Relaxed crystal structures

Pr3SbO7 (Cmcm), relaxed in HSE06:
{"group": "Cmcm", "cell": {"a": 11.003, "b": 7.604, "c": 7.709}, "sites": [["Pr", "4a", 0, 0, 0], ["Pr", "8g", 0.2267, 0.2932, 0.25], ["Sb", "4b", 0, 0.5, 0], ["O", "4c", 0, 0.425, 0.25], ["O", "8g", 0.1317, 0.0204, 0.25], ["O", "16h", 0.1248, 0.316, 0.5328]]}

Pr2Ti2O7 (P21), relaxed in HSE06:
{"group": "P2_1", "cell": {"a": 7.685, "b": 5.512, "c": 13.131, "beta": 98.47}, "sites": [["Pr", "2a", 0.146, 0, 0.073], ["Pr", "2a", 0.2285, 0.5987, 0.4087], ["Pr", "2a", 0.2806, 0.1081, 0.6186], ["Pr", "2a", 0.3504, 0.5663, 0.8819], ["Ti", "2a", 0.0316, 0.5938, 0.6193], ["Ti", "2a", 0.0733, 0.0658, 0.8202], ["Ti", "2a", 0.415, 0.5582, 0.1749], ["Ti", "2a", 0.4724, 0.0957, 0.3784], ["O", "2a", 0.0245, 0.9068, 0.6842], ["O", "2a", 0.0399, 0.3401, 0.5184], ["O", "2a", 0.0792, 0.8022, 0.9052], ["O", "2a", 0.1117, 0.3965, 0.7254], ["O", "2a", 0.1284, 0.2823, 0.9272], ["O", "2a", 0.1738, 0.6548, 0.1953], ["O", "2a", 0.2231, 0.0481, 0.3922], ["O", "2a", 0.2729, 0.6799, 0.5925], ["O", "2a", 0.3272, 0.0091, 0.806], ["O", "2a", 0.3753, 0.2804, 0.1114], ["O", "2a", 0.4091, 0.7667, 0.0607], ["O", "2a", 0.4342, 0.4115, 0.3177], ["O", "2a", 0.4701, 0.3403, 0.5205], ["O", "2a", 0.4996, 0.9021, 0.2716]]}

Pr2Ti2O7 (Fd-3m), relaxed in HSE06:
{"group": "Fd-3m", "origin": 2, "cell": {"a": 10.349}, "sites": [["Pr", "16d", 0.5, 0.5, 0.5], ["Ti", "16c", 0, 0, 0], ["O", "48f", 0.323, 0.125, 0.125], ["O", "8b", 0.375, 0.375, 0.375]]}

Pr2Zr2O7 (Fd-3m), relaxed in HSE06:
{"group": "Fd-3m", "origin": 2, "cell": {"a": 10.738}, "sites": [["Pr", "16c", 0, 0, 0], ["Zr", "16d", 0.5, 0.5, 0.5], ["O", "8a", 0.125, 0.125, 0.125], ["O", "48f", 0.4175, 0.125, 0.125]]}

Pr2Si2O7 (P21/c), relaxed in HSE06:
{"group": "P2_1/c", "cell": {"a": 5.45, "b": 8.728, "c": 14.182, "beta": 112.69}, "sites": [["Pr", "4e", 0.0157, 0.188, 0.267], ["Pr", "4e", 0.3478, 0.1062, 0.5892], ["Si", "4e", 0.3035, 0.7458, 0.0262], ["Si", "4e", 0.4021, 0.5041, 0.6798], ["O", "4e", 0.0781, 0.6531, 0.0522], ["O", "4e", 0.2547, 0.7426, 0.9069], ["O", "4e", 0.24, 0.5866, 0.7406], ["O", "4e", 0.2815, 0.0221, 0.7493], ["O", "4e", 0.3071, 0.1717, 0.1712], ["O", "4e", 0.3384, 0.58, 0.5684], ["O", "4e", 0.4222, 0.1436, 0.42]]}

Pr2ScNbO7 (Imma), relaxed in HSE06:
{"group": "Imma", "cell": {"a": 7.442, "b": 7.552, "c": 10.591}, "sites": [["Pr", "4a", 0, 0, 0], ["Pr", "4c", 0.25, 0.25, 0.25], ["Sc", "4d", 0.25, 0.25, 0.75], ["Nb", "4b", 0, 0, 0.5], ["O", "4e", 0, 0.25, 0.1271], ["O", "4e", 0, 0.25, 0.4348], ["O", "4e", 0, 0.25, 0.8415], ["O", "16j", 0.1942, 0.0361, 0.6238]]}

Pr2Sn2O7 (Fd-3m), relaxed in HSE06:
{"group": "Fd-3m", "origin": 2, "cell": {"a": 10.647}, "sites": [["Pr", "16c", 0, 0, 0], ["Sn", "16d", 0.5, 0.5, 0.5], ["O", "8a", 0.125, 0.125, 0.125], ["O", "48f", 0.4189, 0.125, 0.125]]}
